Relaxed crystal structures

SrNi2(PO4)2 (R-3), relaxed in r2SCAN+U:
{"group": "R-3", "cell": {"a": 4.778, "c": 22.121}, "sites": [["Sr", "3a", 0, 0, 0], ["Ni", "6c", 0, 0, 0.1698], ["P", "6c", 0, 0, 0.4219], ["O", "6c", 0, 0, 0.3537], ["O", "18f", 0.0314, 0.3521, 0.1116]]}

NiP2O6 (C2/c), relaxed in r2SCAN:
{"group": "C2/c", "cell": {"a": 9.609, "b": 8.712, "c": 4.994, "beta": 108.21}, "sites": [["Ni", "4e", 0, 0.897, 0.25], ["P", "8f", 0.2886, 0.0918, 0.2605], ["O", "8f", 0.124, 0.0755, 0.1613], ["O", "8f", 0.3524, 0.2476, 0.3081], ["O", "8f", 0.3535, 0.0052, 0.0428]]}

Ni2P2O7 (C2/c), relaxed in r2SCAN+U:
{"group": "C2/c", "cell": {"a": 6.746, "b": 8.243, "c": 9.083, "beta": 106.83}, "sites": [["Ni", "8f", 0.97, 0.3154, 0.5127], ["P", "8f", 0.2016, 0.0105, 0.2063], ["O", "4e", 0, 0.0671, 0.25], ["O", "8f", 0.3719, 0.9969, 0.3599], ["O", "8f", 0.2415, 0.1559, 0.1141], ["O", "8f", 0.167, 0.8552, 0.1165]]}

Ni2P2O7 (Cc), relaxed in r2SCAN+U:
{"group": "Cc", "cell": {"a": 6.293, "b": 7.265, "c": 10.813, "beta": 108}, "sites": [["Ni", "4a", 0.4383, 0.1797, 0.3526], ["Ni", "4a", 0.5935, 0.0429, 0.6481], ["P", "4a", 0.9651, 0.2569, 0.3851], ["P", "4a", 0.073, 0.9722, 0.5985], ["O", "4a", 0.9681, 0.4359, 0.4598], ["O", "4a", 0.0091, 0.7834, 0.5349], ["O", "4a", 0.122, 0.2762, 0.3019], ["O", "4a", 0.3159, 0.9692, 0.6876], ["O", "4a", 0.7331, 0.1836, 0.3141], ["O", "4a", 0.9127, 0.0555, 0.6608], ["O", "4a", 0.09, 0.104, 0.4851]]}

Ni3(PO4)2 (P21/c), relaxed in r2SCAN:
{"group": "P2_1/n", "cell": {"a": 7.473, "b": 8.023, "c": 5.109, "beta": 92.31}, "sites": [["Ni", "4e", 0.6062, 0.1424, 0.1124], ["Ni", "2d", 0, 0, 0.5], ["P", "4e", 0.1935, 0.1977, 0.0415], ["O", "4e", 0.0524, 0.1475, 0.8264], ["O", "4e", 0.1113, 0.2011, 0.3111], ["O", "4e", 0.2558, 0.3732, 0.954], ["O", "4e", 0.3522, 0.0753, 0.0482]]}

Ni2P2O7 (C2/c), relaxed in r2SCAN+U:
{"group": "I2/c", "cell": {"a": 20.037, "b": 8.236, "c": 9.078, "beta": 106.22}, "sites": [["Ni", "8f", 0.9845, 0.3144, 0.5224], ["Ni", "8f", 0.1856, 0.1881, 0.4773], ["Ni", "8f", 0.1635, 0.8235, 0.5008], ["P", "8f", 0.0656, 0.0245, 0.2056], ["P", "8f", 0.1038, 0.5128, 0.28], ["P", "8f", 0.2389, 0.5216, 0.1994], ["O", "4e", 0, 0.1016, 0.25], ["O", "8f", 0.1228, 1.0118, 0.3579], ["O", "8f", 0.0841, 0.1572, 0.1057], ["O", "8f", 0.0472, 0.8642, 0.1266], ["O", "8f", 0.1639, 0.5726, 0.2078], ["O", "8f", 0.2868, 0.5105, 0.3625], ["O", "8f", 0.0408, 0.4966, 0.1388], ["O", "8f", 0.0945, 0.6541, 0.3815], ["O", "8f", 0.1242, 0.3586, 0.3668], ["O", "8f", 0.2576, 0.6626, 0.1094], ["O", "8f", 0.2343, 0.3592, 0.1166]]}
